Relaxed structures: Fm-3m BaF2(111) on R-3m KPrO2(0001)

3 cells of BaF2(111) on 4 of KPrO2(0001), with [11-2] along [1-210]; the film is strained by −3.2% and −3.2% in the plane and +3.0% along its normal. The learned potential PET-MAD placed the film on the substrate, for up to three pairs of terminations. DFT then relaxed up to 6 Å on each side of the interface, with the rest of the substrate held and the rest of the film rigid, and the same atoms of each slab alone.

The interface (18 Ba, 36 F, 12 K, 24 O and 12 Pr atoms), relaxed in r2SCAN+rVV10:
102
Lattice="-7.2941 0 0 3.6471 -6.3169 0 0 0 56" pbc="T T F"
K -1.997 -3.26 7.532
K -3.82 -0.102 7.532
O -0.112 -4.274 9.111
O -1.935 -1.116 9.111
O -3.592 -4.178 9.307
O -5.415 -1.019 9.307
Pr 1.824 -5.26 10.265
Pr 0 -2.102 10.265
Pr -1.839 -5.269 10.522
Pr -3.662 -2.111 10.522
O 1.761 -3.195 11.593
O -0.063 -0.036 11.593
O 0.04 -6.291 11.68
O -1.783 -3.133 11.68
K -3.647 -4.211 13.505
K 0 -4.211 13.505
K -5.471 -1.053 13.505
K -1.823 -1.053 13.505
O -1.823 -5.264 15.393
O 1.824 -5.264 15.393
O -3.647 -2.106 15.393
O 0 -2.106 15.393
Pr -1.823 -3.158 16.608
Pr 1.824 -3.158 16.608
Pr -3.647 0 16.608
Pr 0 0 16.608
O -3.647 -4.211 17.823
O 0 -4.211 17.823
O -5.471 -1.053 17.823
O -1.823 -1.053 17.823
K -1.823 -5.264 19.711
K 1.824 -5.264 19.711
K -3.647 -2.106 19.711
K 0 -2.106 19.711
O -1.871 -3.18 21.565
O -3.691 -0.021 21.559
O -3.584 -6.274 21.655
O -5.406 -3.117 21.653
Pr 0.013 -4.199 22.701
Pr -1.812 -1.039 22.703
Pr -5.482 -1.054 22.937
Pr -3.66 -4.213 22.956
O 1.752 -5.3 23.939
O -0.062 -2.136 23.931
O -1.712 -5.191 24.119
O -3.531 -2.033 24.126
K 0.117 -6.23 25.632
K -1.643 -3.036 25.635
F -0.954 -6.189 28.224
F -1.076 -2.049 28.211
F -4.676 -4.098 28.353
Ba -3.448 -6.222 29.034
Ba 0.21 -4.095 29.204
Ba -3.471 -2.011 29.199
F 1.434 -6.227 30.133
F -2.238 -4.135 30.134
F -5.906 -1.964 30.146
F -3.454 -6.211 31.805
F 0.198 -4.104 31.846
F -3.457 -2.003 31.844
Ba 1.423 -6.213 32.809
Ba -2.244 -4.118 32.809
Ba -5.892 -1.987 32.82
F -1.022 -6.211 33.788
F -4.669 -4.106 33.788
F -1.022 -2 33.788
F 1.41 -6.211 35.52
F -2.237 -4.105 35.52
F -5.884 -2 35.52
Ba -1.022 -6.211 36.484
Ba -4.669 -4.105 36.484
Ba -1.022 -2 36.484
F -3.453 -6.211 37.447
F 0.194 -4.106 37.447
F -3.453 -2 37.447
F -1.021 -6.211 39.18
F -4.668 -4.105 39.18
F -1.021 -2 39.18
Ba -3.453 -6.211 40.144
Ba 0.194 -4.105 40.144
Ba -3.453 -2 40.144
F 1.409 -6.211 41.106
F -2.238 -4.106 41.106
F -5.885 -2 41.106
F -3.453 -6.211 42.839
F 0.194 -4.105 42.839
F -3.453 -2 42.839
Ba 1.404 -6.212 43.812
Ba -2.244 -4.106 43.812
Ba -5.891 -2 43.812
F -1.022 -6.21 44.791
F -4.669 -4.105 44.791
F -1.022 -1.999 44.791
F 1.407 -6.214 46.489
F -2.24 -4.109 46.489
F -5.887 -2.003 46.489
Ba -1.026 -6.217 47.472
Ba -4.673 -4.111 47.472
Ba -1.026 -2.006 47.472
F -3.455 -6.213 48.394
F 0.192 -4.107 48.394
F -3.455 -2.002 48.394

The strained slab of Fm-3m BaF2(111) alone (18 Ba and 36 F atoms), relaxed in r2SCAN+rVV10:
54
Lattice="-7.2941 0 0 3.6471 -6.3169 0 0 0 33.6" pbc="T T F"
F -1.021 -6.205 6.722
F -4.668 -4.1 6.722
F -1.023 -1.994 6.72
Ba -3.455 -6.206 7.641
Ba 0.192 -4.1 7.643
Ba -3.455 -1.994 7.646
F 1.41 -6.204 8.626
F -2.237 -4.101 8.625
F -5.887 -1.993 8.626
F -3.454 -6.202 10.324
F 0.194 -4.095 10.324
F -3.454 -1.991 10.32
Ba 1.409 -6.201 11.302
Ba -2.238 -4.097 11.302
Ba -5.885 -1.991 11.301
F -1.022 -6.201 12.274
F -4.669 -4.096 12.274
F -1.022 -1.99 12.274
F 1.41 -6.201 14.007
F -2.237 -4.095 14.007
F -5.884 -1.99 14.007
Ba -1.022 -6.201 14.97
Ba -4.669 -4.095 14.97
Ba -1.022 -1.99 14.97
F -3.454 -6.201 15.933
F 0.193 -4.096 15.933
F -3.454 -1.99 15.933
F -1.022 -6.201 17.666
F -4.669 -4.095 17.666
F -1.022 -1.99 17.666
Ba -3.453 -6.201 18.63
Ba 0.194 -4.095 18.63
Ba -3.453 -1.99 18.63
F 1.409 -6.201 19.593
F -2.238 -4.096 19.593
F -5.885 -1.99 19.593
F -3.453 -6.201 21.325
F 0.194 -4.095 21.325
F -3.453 -1.99 21.325
Ba 1.403 -6.202 22.299
Ba -2.244 -4.096 22.299
Ba -5.891 -1.99 22.299
F -1.022 -6.2 23.278
F -4.669 -4.095 23.278
F -1.022 -1.989 23.278
F 1.407 -6.204 24.975
F -2.24 -4.099 24.975
F -5.887 -1.993 24.975
Ba -1.026 -6.207 25.959
Ba -4.673 -4.101 25.959
Ba -1.026 -1.996 25.959
F -3.456 -6.203 26.88
F 0.192 -4.097 26.88
F -3.456 -1.992 26.88
